Relaxed crystal structures

Sc4GeTe4 (R-3m), relaxed in r2SCAN:
{"group": "R-3m", "cell": {"a": 4.083, "c": 52.142}, "sites": [["Sc", "6c", 0, 0, 0.6941], ["Sc", "6c", 0, 0, 0.1006], ["Ge", "3a", 0, 0, 0], ["Te", "6c", 0, 0, 0.397], ["Te", "6c", 0, 0, 0.7971]]}

Sc2SnTe4 (R-3m), relaxed in r2SCAN:
{"group": "R-3m", "cell": {"a": 4.251, "c": 42.615}, "sites": [["Sc", "6c", 0, 0, 0.4237], ["Sn", "3a", 0, 0, 0], ["Te", "6c", 0, 0, 0.7129], ["Te", "6c", 0, 0, 0.1246]]}

CaSc2Te4 (R-3m), relaxed in r2SCAN:
{"group": "R-3m", "cell": {"a": 4.247, "c": 42.365}, "sites": [["Sc", "6c", 0, 0, 0.4233], ["Ca", "3a", 0, 0, 0], ["Te", "6c", 0, 0, 0.7127], ["Te", "6c", 0, 0, 0.1245]]}
